Relaxed point defects in ZnPSeAl (R3m)

Each is one defect in a periodic cell, named by the atoms that it adds and removes. Nearby atoms may have rearranged, and its site needn't be the most stable one. Unless it was free, the lattice is the bulk crystal's, which may come from another functional.

One interstitial Se atom (Al14P14Se15Zn14, charge -1, atomic moments summing to 0.6 μB), relaxed in r2SCAN+rVV10:
57
Lattice="-9.7886 3.3909 0 -1.9577 10.1726 0 -1.9577 -1.1303 -12.862" pbc="T T T"
Zn -7.835 2.256 -12.838
P -3.933 2.282 -10.584
P -9.8 5.648 -10.565
P -5.92 5.634 -10.619
P -11.748 9.015 -10.606
P -7.871 9.025 -10.609
P -3.956 9.024 -10.561
P -7.851 2.245 -10.534
Al -3.975 0.022 -9.91
Al -9.816 3.384 -9.868
Al -3.934 6.722 -9.92
Al -5.893 3.393 -9.847
Al -11.754 6.772 -9.844
Al -7.842 6.779 -9.845
Al -9.812 10.152 -9.841
P -3.944 6.601 -7.585
P -6.039 10.269 -7.578
P -9.745 3.424 -7.495
P -5.921 3.387 -7.448
P -1.948 3.365 -7.441
P -7.82 6.803 -7.446
P -9.851 10.134 -7.439
Al -5.969 1.143 -6.784
Al -3.929 4.442 -6.781
Al -5.814 7.959 -6.788
Al -2.04 1.138 -6.671
Al -7.83 4.56 -6.734
Al -9.783 7.89 -6.733
Al -11.813 11.215 -6.681
Se -3.875 9.079 -5.802
Se -7.849 4.444 -4.291
Se -3.937 4.615 -4.329
Se -9.71 7.913 -4.305
Se -7.707 11.341 -4.333
Se -5.986 7.835 -4.216
Se -1.937 1.455 -4.106
Se -11.487 11.137 -4.121
Zn -5.932 5.601 -3.357
Zn -7.824 9.12 -3.381
Zn -3.75 9.127 -3.357
Zn -7.674 2.2 -3.312
Zn -3.927 2.437 -3.293
Zn -1.897 5.52 -3.329
Zn -9.671 5.718 -3.297
Se -5.895 5.623 -0.978
Se -1.964 5.627 -0.964
Se -7.848 9.038 -1.007
Se -3.913 9.041 -0.986
Se -3.942 2.27 -0.926
Se -9.766 5.661 -0.928
Se -9.773 12.442 -0.941
Zn -3.939 6.766 -0.073
Zn -9.781 10.165 -0.056
Zn -5.891 10.152 -0.065
Zn -9.789 3.387 -0.019
Zn -1.951 3.392 -0.029
Zn -7.813 6.793 -0.018

One interstitial P atom (Al14P15Se14Zn14, charge +1), loosely relaxed in r2SCAN+rVV10:
57
Lattice="-9.7886 3.3909 0 -1.9577 10.1726 0 -1.9577 -1.1303 -12.862" pbc="T T T"
P -7.946 8.744 -10.772
P -3.979 8.812 -10.682
P -3.918 2.467 -10.595
P -9.892 5.479 -10.577
P -5.913 5.586 -10.598
P -11.627 8.983 -10.6
P -7.884 2.211 -10.55
Al -7.94 6.556 -9.862
Al -3.846 6.581 -9.874
Al -9.882 3.293 -9.771
Al -5.964 3.4 -9.8
Al -11.679 6.8 -9.795
Al -9.708 10.145 -9.821
P -6.006 8.715 -9.737
Al -3.772 0.682 -9.251
P -7.866 6.775 -7.475
P -3.865 6.779 -7.49
P -9.805 3.388 -7.379
P -5.883 3.44 -7.403
P -1.928 3.44 -7.396
P -9.707 10.196 -7.422
Al -5.863 7.996 -7.05
P -5.796 10.407 -6.995
Al -7.839 4.548 -6.694
Al -3.905 4.554 -6.694
Al -9.755 7.945 -6.7
Al -11.709 11.285 -6.722
Al -5.906 1.247 -6.553
Al -1.823 1.26 -6.494
Se -5.877 7.892 -4.474
Se -7.827 4.513 -4.268
Se -3.913 4.524 -4.269
Se -9.777 7.916 -4.278
Se -11.744 11.282 -4.297
Se -7.863 11.326 -4.154
Se -1.892 1.169 -4.106
Zn -3.963 8.986 -3.464
Zn -1.944 5.644 -3.359
Zn -5.871 5.702 -3.411
Zn -7.764 8.992 -3.429
Zn -7.88 2.269 -3.317
Zn -3.912 2.282 -3.321
Zn -9.711 5.692 -3.297
Se -3.929 8.92 -1.073
Se -5.894 5.602 -1.019
Se -1.954 5.601 -0.977
Se -7.857 8.946 -1.046
Se -3.937 2.214 -0.929
Se -9.792 5.608 -0.932
Se -9.802 12.385 -0.944
Zn -5.872 10.06 -0.229
Zn -2.023 10.097 -0.156
Zn -1.958 3.334 -0.066
Zn -3.939 6.684 -0.058
Zn -9.766 10.103 -0.066
Zn -5.894 3.368 -0.024
Zn -7.817 6.718 -0.034

One interstitial P atom (Al14P15Se14Zn14, charge +3), loosely relaxed in r2SCAN+rVV10:
57
Lattice="-9.7886 3.3909 0 -1.9577 10.1726 0 -1.9577 -1.1303 -12.862" pbc="T T T"
P -11.533 8.993 -10.653
P -3.972 2.494 -10.633
P -9.963 5.47 -10.644
P -5.892 5.816 -10.613
P -7.688 8.939 -10.615
P -4.056 9.017 -10.586
P -7.82 2.254 -10.549
Al -3.894 0.363 -9.778
Al -8.144 6.561 -9.77
Al -3.608 6.638 -9.786
Al -11.744 6.796 -9.787
Al -9.782 3.301 -9.707
Al -5.936 3.443 -9.698
Al -9.711 10.204 -9.712
P -5.926 7.904 -9.603
P -9.808 3.369 -7.36
P -1.961 3.402 -7.414
P -7.895 6.741 -7.412
P -3.861 6.757 -7.43
P -9.756 10.164 -7.367
P -5.889 10.235 -7.423
P -5.884 3.421 -7.35
Al -5.878 7.909 -6.858
Al -1.952 1.16 -6.671
Al -11.713 11.292 -6.652
Al -5.88 1.164 -6.624
Al -7.854 4.497 -6.624
Al -3.899 4.512 -6.649
Al -9.814 7.912 -6.643
Se -5.876 7.894 -4.397
Se -1.982 1.151 -4.268
Se -11.732 11.295 -4.255
Se -7.839 4.534 -4.222
Se -3.91 4.532 -4.239
Se -9.785 7.911 -4.236
Se -7.834 11.305 -4.215
Zn -3.936 9.033 -3.493
Zn -9.81 5.647 -3.352
Zn -5.863 5.682 -3.367
Zn -7.781 9.011 -3.391
Zn -7.834 2.273 -3.331
Zn -3.922 2.274 -3.326
Zn -1.952 5.656 -3.345
Se -3.911 9.046 -1.099
Se -9.832 5.645 -0.966
Se -5.86 5.642 -0.967
Se -1.945 5.7 -0.959
Se -7.791 9.008 -0.995
Se -3.928 2.251 -0.934
Se -9.79 12.454 -0.94
Zn -3.923 6.848 -0.153
Zn -5.815 10.134 -0.156
Zn -1.974 3.435 -0.112
Zn -7.838 6.743 -0.127
Zn -2.008 10.148 -0.122
Zn -9.723 10.176 -0.136
Zn -5.869 3.389 -0.032

One interstitial P atom (Al14P15Se14Zn14, charge -1), relaxed in r2SCAN+rVV10:
57
Lattice="-9.7886 3.3909 0 -1.9577 10.1726 0 -1.9577 -1.1303 -12.862" pbc="T T T"
P -5.908 6.339 -10.716
P -7.914 2.241 -10.607
P -3.869 2.209 -10.648
P -9.748 5.784 -10.588
P -11.842 9.063 -10.606
P -3.826 9.226 -10.641
P -7.913 9.289 -10.632
Al -3.879 0.009 -9.873
Al -9.736 3.548 -9.86
Al -11.767 6.809 -9.885
Al -9.92 10.211 -9.854
Al -3.837 7.041 -9.848
Al -7.931 7.112 -9.83
Al -5.87 2.767 -9.588
P -5.906 4.938 -9.085
P -2.058 3.438 -7.511
P -9.727 3.524 -7.491
P -3.85 6.929 -7.456
P -5.832 10.149 -7.458
P -7.912 6.974 -7.43
P -9.865 10.164 -7.437
P -5.89 2.97 -7.173
Al -7.601 4.62 -7.247
Al -4.144 4.57 -7.184
Al -1.947 1.196 -6.788
Al -9.924 7.95 -6.709
Al -5.853 7.936 -6.741
Al -11.708 11.459 -6.721
Al -7.837 10.993 -6.555
Se -7.8 4.567 -4.485
Se -3.952 4.573 -4.507
Se -1.961 1.186 -4.35
Se -9.857 7.937 -4.271
Se -5.876 7.908 -4.291
Se -11.744 11.375 -4.289
Se -7.835 11.203 -4.157
Zn -7.806 2.38 -3.45
Zn -3.923 2.372 -3.506
Zn -9.705 5.626 -3.461
Zn -5.872 5.591 -3.428
Zn -2.079 5.678 -3.432
Zn -3.938 9.11 -3.426
Zn -7.845 8.951 -3.313
Se -3.936 2.326 -1.099
Se -9.787 5.719 -1.061
Se -5.888 5.679 -1.016
Se -2.007 5.698 -1.024
Se -3.934 9.133 -1.033
Se -9.796 12.489 -1.045
Se -7.859 9.07 -0.947
Zn -5.86 3.406 -0.067
Zn -1.988 3.41 -0.111
Zn -9.777 3.471 -0.097
Zn -3.949 6.848 -0.11
Zn -9.833 10.236 -0.076
Zn -5.894 10.262 -0.09
Zn -7.833 6.81 -0.041

One interstitial P atom (Al14P15Se14Zn14, charge -3), relaxed in r2SCAN+rVV10:
57
Lattice="-9.7886 3.3909 0 -1.9577 10.1726 0 -1.9577 -1.1303 -12.862" pbc="T T T"
P -5.921 6.41 -10.758
P -7.922 9.315 -10.653
P -7.949 2.247 -10.608
P -3.874 2.16 -10.627
P -9.809 5.804 -10.578
P -11.844 9.053 -10.614
P -3.798 9.244 -10.63
Al -7.977 7.126 -9.863
Al -9.721 3.586 -9.78
Al -11.835 6.823 -9.805
Al -3.827 7.044 -9.846
Al -5.83 10.132 -9.799
Al -9.931 10.219 -9.836
Al -5.889 2.785 -9.624
P -5.854 4.962 -9.174
P -3.681 7.007 -7.519
P -8.048 7.064 -7.522
P -2.256 3.458 -7.442
P -9.607 3.685 -7.421
P -5.774 9.906 -7.407
P -9.843 10.17 -7.439
P -5.916 2.883 -7.257
Al -4.443 4.78 -7.055
Al -7.266 4.866 -7.081
Al -1.977 1.166 -6.856
Al -10.063 7.943 -6.787
Al -11.626 11.594 -6.808
Al -5.843 7.416 -6.708
Al -7.746 10.902 -6.647
Se -1.964 1.176 -4.369
Se -7.777 4.568 -4.426
Se -3.94 4.568 -4.42
Se -9.845 7.931 -4.314
Se -5.864 7.869 -4.265
Se -11.725 11.367 -4.332
Se -7.825 11.202 -4.214
Zn -3.918 2.343 -3.508
Zn -7.805 2.355 -3.47
Zn -9.723 5.624 -3.492
Zn -3.918 9.098 -3.469
Zn -5.856 5.596 -3.367
Zn -2.037 5.669 -3.438
Zn -7.834 8.955 -3.364
Se -3.95 2.328 -1.095
Se -9.802 5.732 -1.085
Se -3.915 9.155 -1.067
Se -9.807 12.468 -1.057
Se -5.9 5.678 -0.956
Se -2.005 5.694 -1.018
Se -7.854 9.066 -0.981
Zn -5.894 3.388 -0.052
Zn -1.993 3.399 -0.076
Zn -9.764 3.496 -0.078
Zn -3.945 6.869 -0.111
Zn -9.822 10.217 -0.065
Zn -5.887 10.264 -0.096
Zn -7.866 6.817 -0.018

One interstitial P atom (Al14P15Se14Zn14, charge +2, atomic moments summing to 0.5 μB), loosely relaxed in r2SCAN+rVV10:
57
Lattice="-9.7886 3.3909 0 -1.9577 10.1726 0 -1.9577 -1.1303 -12.862" pbc="T T T"
P -7.882 8.827 -10.707
P -7.863 2.222 -10.561
P -3.931 2.437 -10.628
P -9.916 5.519 -10.601
P -5.907 5.596 -10.605
P -11.654 9.032 -10.608
P -4.034 9.007 -10.632
Al -5.941 3.381 -9.775
Al -7.969 6.536 -9.831
Al -3.85 6.625 -9.828
Al -11.726 6.827 -9.802
Al -9.749 10.179 -9.765
Al -9.786 3.349 -9.725
P -6.018 8.369 -9.682
Al -3.578 0.509 -9.521
P -3.878 6.778 -7.454
P -9.796 3.385 -7.363
P -5.878 3.419 -7.396
P -1.948 3.424 -7.412
P -7.872 6.755 -7.443
P -9.737 10.173 -7.396
P -5.823 10.311 -7.226
Al -5.873 7.93 -6.878
Al -7.827 4.523 -6.661
Al -3.908 4.535 -6.681
Al -9.778 7.92 -6.677
Al -11.715 11.286 -6.694
Al -5.89 1.203 -6.61
Al -1.876 1.218 -6.57
Se -5.881 7.89 -4.393
Se -3.913 4.523 -4.261
Se -9.782 7.912 -4.261
Se -11.74 11.291 -4.28
Se -1.943 1.142 -4.18
Se -7.828 4.518 -4.248
Se -7.844 11.312 -4.2
Zn -1.951 5.649 -3.362
Zn -5.865 5.675 -3.381
Zn -7.786 9.007 -3.396
Zn -3.944 8.994 -3.441
Zn -7.856 2.268 -3.328
Zn -3.919 2.278 -3.327
Zn -9.76 5.664 -3.347
Se -9.799 5.643 -0.974
Se -5.885 5.622 -0.991
Se -1.944 5.639 -0.981
Se -7.836 8.993 -1.008
Se -3.922 8.959 -1.048
Se -3.935 2.24 -0.937
Se -9.814 12.421 -0.941
Zn -5.845 10.108 -0.203
Zn -2.029 10.157 -0.157
Zn -1.954 3.378 -0.105
Zn -7.824 6.742 -0.071
Zn -3.921 6.721 -0.077
Zn -9.762 10.144 -0.082
Zn -5.892 3.377 -0.037

One interstitial Al atom (Al15P14Se14Zn14, charge +3), loosely relaxed in r2SCAN+rVV10:
57
Lattice="-9.7886 3.3909 0 -1.9577 10.1726 0 -1.9577 -1.1303 -12.862" pbc="T T T"
Al -5.891 7.907 -11.473
P -7.846 2.256 -10.609
P -3.926 2.29 -10.585
P -9.84 5.628 -10.584
P -5.898 5.711 -10.591
P -11.735 9.016 -10.585
P -7.792 9.003 -10.586
P -3.984 9.008 -10.586
Al -5.892 3.322 -9.814
Al -9.737 3.413 -9.811
Al -11.759 6.778 -9.796
Al -9.856 10.208 -9.817
Al -3.922 0.11 -9.723
Al -7.948 6.717 -9.727
Al -3.83 6.724 -9.728
P -9.822 3.366 -7.436
P -5.895 3.408 -7.444
P -1.973 3.388 -7.418
P -7.855 6.772 -7.383
P -3.927 6.776 -7.381
P -9.777 10.157 -7.447
P -5.887 10.171 -7.377
Al -5.887 1.148 -6.71
Al -1.96 1.14 -6.699
Al -7.858 4.502 -6.709
Al -3.924 4.506 -6.702
Al -9.813 7.908 -6.694
Al -5.89 7.905 -6.693
Al -11.733 11.285 -6.713
Se -1.964 1.142 -4.266
Se -7.849 4.506 -4.29
Se -3.937 4.507 -4.283
Se -9.801 7.909 -4.275
Se -5.915 7.9 -4.263
Se -11.73 11.272 -4.278
Se -7.847 11.312 -4.289
Zn -3.915 9.025 -3.588
Zn -7.83 2.266 -3.383
Zn -3.938 2.255 -3.387
Zn -5.885 5.626 -3.399
Zn -1.978 5.613 -3.388
Zn -9.775 5.653 -3.386
Zn -7.862 9.065 -3.385
Se -3.92 2.294 -0.997
Se -5.932 5.628 -1.008
Se -1.943 5.625 -1
Se -9.799 5.687 -0.999
Se -7.888 9.017 -0.996
Se -3.933 9.036 -1.002
Se -9.776 12.399 -0.998
Zn -9.66 3.469 -0.152
Zn -3.933 6.608 -0.152
Zn -5.886 3.38 -0.074
Zn -6.035 10.25 -0.149
Zn -1.954 3.382 -0.045
Zn -7.836 6.778 -0.045
Zn -9.812 10.166 -0.045

One interstitial Al atom (Al15P14Se14Zn14, charge +2, atomic moments summing to 0.4 μB), relaxed in r2SCAN+rVV10:
57
Lattice="-9.7886 3.3909 0 -1.9577 10.1726 0 -1.9577 -1.1303 -12.862" pbc="T T T"
Al -5.879 7.9 -11.453
P -7.86 2.229 -10.594
P -3.931 2.297 -10.571
P -5.921 5.648 -10.565
P -9.826 5.656 -10.575
P -11.765 9.017 -10.58
P -7.809 9.033 -10.584
P -3.94 9.051 -10.576
Al -3.914 0.111 -9.753
Al -5.928 3.3 -9.804
Al -9.731 3.444 -9.812
Al -3.873 6.742 -9.774
Al -11.766 6.782 -9.811
Al -9.859 10.185 -9.828
Al -7.932 6.738 -9.749
P -9.801 3.376 -7.429
P -5.886 3.387 -7.426
P -1.968 3.387 -7.427
P -7.846 6.769 -7.394
P -3.923 6.773 -7.409
P -9.779 10.154 -7.444
P -5.876 10.17 -7.393
Al -5.879 1.135 -6.712
Al -1.951 1.137 -6.712
Al -7.843 4.501 -6.709
Al -3.922 4.505 -6.716
Al -9.806 7.905 -6.705
Al -5.88 7.903 -6.714
Al -11.734 11.29 -6.726
Se -1.963 1.144 -4.278
Se -7.845 4.505 -4.282
Se -3.934 4.512 -4.29
Se -9.803 7.907 -4.279
Se -5.91 7.892 -4.282
Se -11.742 11.28 -4.29
Se -7.845 11.296 -4.285
Zn -3.927 9.032 -3.549
Zn -7.833 2.255 -3.385
Zn -3.937 2.257 -3.391
Zn -5.882 5.628 -3.388
Zn -1.976 5.626 -3.386
Zn -9.778 5.651 -3.381
Zn -7.854 9.046 -3.383
Se -3.921 2.291 -1.002
Se -5.927 5.626 -0.999
Se -1.951 5.629 -0.999
Se -9.802 5.691 -0.995
Se -7.884 9.023 -0.997
Se -3.935 9.033 -1.032
Se -9.785 12.406 -0.999
Zn -5.886 3.373 -0.054
Zn -9.677 3.469 -0.122
Zn -3.935 6.622 -0.114
Zn -6.014 10.24 -0.134
Zn -1.961 3.385 -0.028
Zn -7.834 6.783 -0.034
Zn -9.816 10.168 -0.038

Se in place of one Zn atom (Al14P14Se15Zn13, charge +3, atomic moments summing to 0.7 μB), relaxed in r2SCAN+rVV10:
56
Lattice="-9.7886 3.3909 0 -1.9577 10.1726 0 -1.9577 -1.1303 -12.862" pbc="T T T"
Zn -7.73 2.332 -12.838
Zn -4.036 2.3 -12.834
Zn -5.848 5.52 -12.833
Zn -9.671 5.711 -12.832
Zn -11.77 8.919 -12.822
Zn -7.907 9.08 -12.837
P -3.917 9.053 -10.574
P -7.82 2.253 -10.547
P -3.93 2.294 -10.546
P -5.9 5.643 -10.545
P -9.795 5.685 -10.54
P -11.739 9.039 -10.537
P -7.858 9.035 -10.544
Al -4.02 0.067 -9.839
Al -5.885 3.4 -9.791
Al -9.703 3.454 -9.835
Al -3.927 6.691 -9.833
Al -11.752 6.788 -9.801
Al -7.834 6.786 -9.797
Al -9.796 10.177 -9.802
P -5.858 10.167 -7.451
P -9.812 3.387 -7.447
P -5.882 3.396 -7.412
P -1.965 3.401 -7.417
P -7.837 6.782 -7.41
P -3.918 6.811 -7.449
P -9.789 10.168 -7.416
Al -5.875 1.137 -6.74
Al -1.958 1.147 -6.728
Al -7.84 4.519 -6.733
Al -3.92 4.537 -6.74
Al -9.79 7.909 -6.718
Al -5.879 7.914 -6.73
Al -11.738 11.307 -6.733
Se -1.964 1.128 -4.277
Se -7.835 4.513 -4.279
Se -3.924 4.533 -4.305
Se -9.794 7.907 -4.271
Se -5.871 7.917 -4.287
Se -11.749 11.298 -4.285
Se -7.82 11.292 -4.292
Zn -7.83 2.249 -3.447
Zn -3.918 2.28 -3.415
Zn -9.787 5.641 -3.434
Zn -1.967 5.641 -3.415
Zn -5.866 5.657 -3.415
Zn -7.83 9.031 -3.418
Zn -3.904 9.043 -3.431
Se -3.936 2.242 -1.017
Se -1.947 5.628 -1.017
Se -5.875 5.67 -1.018
Se -9.786 5.805 -0.967
Se -4.056 8.934 -0.981
Se -7.845 9.055 -1.019
Se -9.65 12.349 -0.985
Se -9.77 3.4 -0.084

P in place of one Zn atom (Al14P15Se14Zn13, charge +3), relaxed in r2SCAN+rVV10:
56
Lattice="-9.7886 3.3909 0 -1.9577 10.1726 0 -1.9577 -1.1303 -12.862" pbc="T T T"
Zn -4.07 2.263 -12.832
Zn -7.744 2.402 -12.836
Zn -5.797 5.523 -12.838
Zn -9.67 5.718 -12.825
Zn -11.766 8.921 -12.828
Zn -7.921 9.114 -12.837
P -3.925 9.043 -10.735
P -5.895 5.636 -10.551
P -7.822 2.249 -10.55
P -3.922 2.281 -10.546
P -9.79 5.675 -10.542
P -11.735 9.035 -10.544
P -7.85 9.035 -10.549
Al -3.995 0.048 -9.852
Al -9.719 3.435 -9.863
Al -3.921 6.702 -9.866
Al -5.878 3.388 -9.796
Al -11.745 6.783 -9.804
Al -7.824 6.789 -9.799
Al -9.791 10.17 -9.8
P -9.816 3.379 -7.463
P -3.919 6.816 -7.474
P -5.862 10.165 -7.454
P -5.879 3.387 -7.414
P -1.961 3.399 -7.417
P -7.829 6.783 -7.406
P -9.786 10.159 -7.406
Al -7.839 4.516 -6.751
Al -3.919 4.542 -6.756
Al -5.874 1.13 -6.724
Al -1.961 1.141 -6.741
Al -9.785 7.898 -6.696
Al -5.867 7.918 -6.717
Al -11.738 11.3 -6.742
Se -1.988 1.14 -4.284
Se -7.824 4.52 -4.291
Se -3.93 4.537 -4.317
Se -5.846 7.942 -4.26
Se -11.749 11.275 -4.284
Se -7.859 11.301 -4.26
Se -9.783 7.867 -4.236
Zn -7.87 2.277 -3.442
Zn -3.947 2.291 -3.423
Zn -9.793 5.582 -3.432
Zn -1.964 5.609 -3.411
Zn -5.859 5.67 -3.42
Zn -7.828 9.032 -3.404
Zn -3.86 9.072 -3.432
Se -3.991 2.263 -1.026
Se -1.923 5.588 -1.019
Se -5.853 5.73 -1.022
Se -7.841 9.053 -1.01
Se -9.801 5.526 -0.897
Se -3.81 9.091 -0.9
Se -9.904 12.513 -0.902
P -9.787 3.399 -0.083

Zn in place of one Se atom (Al14P14Se13Zn15, charge +4), relaxed in r2SCAN+rVV10:
56
Lattice="-9.7886 3.3909 0 -1.9577 10.1726 0 -1.9577 -1.1303 -12.862" pbc="T T T"
Zn -8.078 2.349 -12.779
Zn -3.89 2.417 -12.772
Zn -11.749 8.985 -12.827
Zn -11.331 2.375 -12.661
Zn -5.875 5.212 -12.705
Zn -9.506 5.784 -12.731
Zn -8.282 9.19 -12.678
P -7.829 2.228 -10.518
P -3.928 2.257 -10.509
P -9.807 5.603 -10.495
P -5.885 5.648 -10.501
P -11.738 9.015 -10.54
P -7.824 9.006 -10.495
P -3.936 9.012 -10.471
Al -3.925 0.006 -9.816
Al -9.777 3.349 -9.772
Al -5.881 3.382 -9.789
Al -7.856 6.742 -9.795
Al -3.893 6.737 -9.811
Al -11.748 6.774 -9.814
Al -9.797 10.141 -9.792
P -9.783 3.351 -7.378
P -5.878 3.361 -7.411
P -1.959 3.387 -7.417
P -7.845 6.75 -7.416
P -3.915 6.756 -7.419
P -9.782 10.137 -7.418
P -5.888 10.138 -7.413
Al -1.962 1.12 -6.897
Al -3.925 4.499 -6.751
Al -5.884 7.866 -6.765
Al -5.88 1.11 -6.744
Al -7.818 4.5 -6.741
Al -9.779 7.887 -6.73
Al -11.73 11.248 -6.745
Se -1.947 1.175 -4.258
Se -7.763 4.495 -4.305
Se -3.894 4.512 -4.31
Se -9.79 7.912 -4.286
Se -5.931 7.869 -4.297
Se -11.687 11.242 -4.283
Se -7.894 11.265 -4.304
Zn -3.902 8.981 -4.025
Zn -4.097 2.3 -3.469
Zn -7.83 2.288 -3.397
Zn -5.816 5.62 -3.419
Zn -1.962 5.592 -3.39
Zn -9.591 5.7 -3.45
Zn -7.843 9.042 -3.415
Zn -1.973 1.384 -1.826
Se -3.978 2.263 -0.988
Se -9.757 5.632 -0.973
Se -5.871 5.633 -1.025
Se -1.951 5.692 -1.014
Se -7.854 8.995 -1.029
Se -9.807 12.346 -1.015

Zn in place of one Se atom (Al14P14Se13Zn15, charge -2), loosely relaxed in r2SCAN+rVV10:
56
Lattice="-9.7886 3.3909 0 -1.9577 10.1726 0 -1.9577 -1.1303 -12.862" pbc="T T T"
Zn -9.755 5.632 -12.849
Zn -7.801 9.071 -12.839
P -3.908 2.284 -10.61
P -5.873 5.637 -10.589
P -11.708 9.019 -10.63
P -3.891 9.044 -10.585
P -7.828 2.24 -10.537
P -9.804 5.618 -10.539
P -7.821 9.052 -10.519
Al -3.888 0.029 -9.864
Al -7.841 6.761 -9.853
Al -3.867 6.754 -9.931
Al -9.784 3.371 -9.804
Al -5.862 3.381 -9.826
Al -11.741 6.787 -9.826
Al -9.786 10.162 -9.799
P -3.851 6.737 -7.593
P -7.85 6.745 -7.482
P -5.86 10.176 -7.499
P -9.804 3.378 -7.418
P -5.868 3.354 -7.413
P -1.969 3.403 -7.414
P -9.801 10.167 -7.397
Al -5.815 7.849 -6.889
Al -1.973 1.135 -6.699
Al -7.831 4.502 -6.712
Al -3.932 4.551 -6.692
Al -9.767 7.901 -6.666
Al -11.777 11.29 -6.673
Al -7.803 11.252 -6.661
Zn -5.453 7.775 -4.613
Se -2.008 1.349 -4.284
Se -7.929 4.338 -4.298
Se -4.134 4.765 -4.266
Se -9.656 8.02 -4.25
Se -11.931 11.374 -4.252
Se -7.749 11.051 -4.238
Zn -4.065 2.436 -3.466
Zn -1.963 5.653 -3.505
Zn -9.763 12.194 -3.46
Zn -9.778 5.739 -3.445
Zn -6.467 6.009 -3.296
Zn -4.407 9.313 -3.202
Zn -7.04 8.465 -3.037
Se -1.976 5.68 -1.061
Se -3.907 2.269 -1.033
Se -9.771 5.704 -1.025
Se -9.758 12.425 -1.034
Se -5.879 5.6 -0.942
Se -7.802 9.044 -0.865
Se -3.848 9.117 -0.872
Zn -1.954 3.437 -0.086
Zn -3.931 6.797 -0.067
Zn -9.817 10.176 -0.088
Zn -5.843 3.35 -0.009
Zn -9.695 3.467 -0.046

Zn in place of one Se atom (Al14P14Se13Zn15, charge -4), loosely relaxed in r2SCAN+rVV10:
56
Lattice="-9.7886 3.3909 0 -1.9577 10.1726 0 -1.9577 -1.1303 -12.862" pbc="T T T"
Zn -5.909 5.655 -12.75
P -3.926 2.309 -10.615
P -9.803 5.668 -10.577
P -11.744 9.061 -10.605
P -7.836 9.074 -10.576
P -3.905 9.073 -10.563
P -7.829 2.267 -10.546
P -5.881 5.673 -10.45
Al -3.919 0.05 -9.847
Al -9.783 3.421 -9.814
Al -5.873 3.4 -9.785
Al -11.747 6.809 -9.836
Al -7.868 6.821 -9.798
Al -3.88 6.804 -9.815
Al -9.786 10.181 -9.814
P -3.861 6.786 -7.477
P -5.882 10.17 -7.486
P -9.782 3.418 -7.435
P -5.88 3.401 -7.398
P -1.957 3.405 -7.442
P -7.844 6.837 -7.443
P -9.785 10.189 -7.429
Al -5.843 1.126 -6.673
Al -1.978 1.138 -6.689
Al -3.901 4.548 -6.673
Al -7.84 4.588 -6.659
Al -9.792 7.935 -6.657
Al -11.734 11.327 -6.665
Al -5.795 7.872 -6.53
Zn -6.227 6.694 -4.373
Zn -5.072 8.934 -4.407
Se -1.88 1.087 -4.287
Se -4.076 4.515 -4.293
Se -7.811 4.614 -4.252
Se -7.821 11.233 -4.26
Se -11.818 11.494 -4.293
Se -9.874 8.091 -4.244
Zn -7.798 2.292 -3.496
Zn -3.848 2.25 -3.522
Zn -9.797 5.782 -3.469
Zn -2.168 5.797 -3.506
Zn -7.388 8.704 -3.475
Zn -4.682 7.359 -2.624
Se -3.909 2.247 -1.043
Se -9.784 5.701 -1.019
Se -2.005 5.717 -1.029
Se -7.856 9.061 -1.007
Se -9.762 12.469 -1.025
Se -5.862 5.649 -0.948
Se -3.883 9.052 -0.876
Zn -1.97 3.441 -0.105
Zn -9.78 10.195 -0.085
Zn -5.884 10.15 -0.052
Zn -9.742 3.431 -0.041
Zn -5.829 3.407 -0.03
Zn -7.781 6.813 -0.049

Zn in place of one Se atom (Al14P14Se13Zn15, charge +3, atomic moments summing to 0.5 μB), relaxed in r2SCAN+rVV10:
56
Lattice="-9.7886 3.3909 0 -1.9577 10.1726 0 -1.9577 -1.1303 -12.862" pbc="T T T"
Zn -7.929 2.249 -12.843
Zn -3.918 2.363 -12.833
Zn -9.655 5.659 -12.812
Zn -11.76 8.993 -12.84
Zn -11.403 2.356 -12.749
Zn -5.888 5.247 -12.724
Zn -8.231 9.139 -12.716
P -7.822 2.235 -10.551
P -3.93 2.264 -10.545
P -9.802 5.619 -10.531
P -5.884 5.656 -10.508
P -11.739 9.022 -10.542
P -7.828 9.022 -10.505
P -3.937 9.022 -10.523
Al -3.919 0.018 -9.826
Al -9.775 3.365 -9.812
Al -5.879 3.383 -9.799
Al -11.75 6.77 -9.824
Al -7.853 6.757 -9.801
Al -3.895 6.756 -9.82
Al -9.803 10.164 -9.794
P -9.781 3.378 -7.418
P -5.876 3.384 -7.417
P -1.957 3.393 -7.425
P -7.834 6.778 -7.409
P -3.912 6.776 -7.426
P -9.794 10.166 -7.409
P -5.882 10.164 -7.428
Al -1.955 1.124 -6.816
Al -5.875 1.129 -6.74
Al -7.822 4.521 -6.735
Al -3.916 4.519 -6.745
Al -9.784 7.91 -6.73
Al -5.863 7.906 -6.742
Al -11.748 11.295 -6.728
Se -1.946 1.223 -4.314
Se -7.816 4.545 -4.295
Se -3.916 4.552 -4.304
Se -5.87 7.936 -4.271
Se -9.782 7.97 -4.29
Se -11.737 11.319 -4.265
Se -7.853 11.317 -4.303
Zn -3.901 9.083 -3.574
Zn -3.98 2.308 -3.477
Zn -9.714 5.733 -3.454
Zn -7.822 2.303 -3.42
Zn -5.855 5.667 -3.423
Zn -1.968 5.654 -3.408
Zn -7.816 9.08 -3.42
Zn -1.942 0.616 -1.549
Se -3.865 2.193 -1.043
Se -9.84 5.641 -1.022
Se -5.869 5.601 -1.026
Se -1.965 5.692 -1.019
Se -7.867 8.974 -1.026
Se -9.78 12.356 -1.026
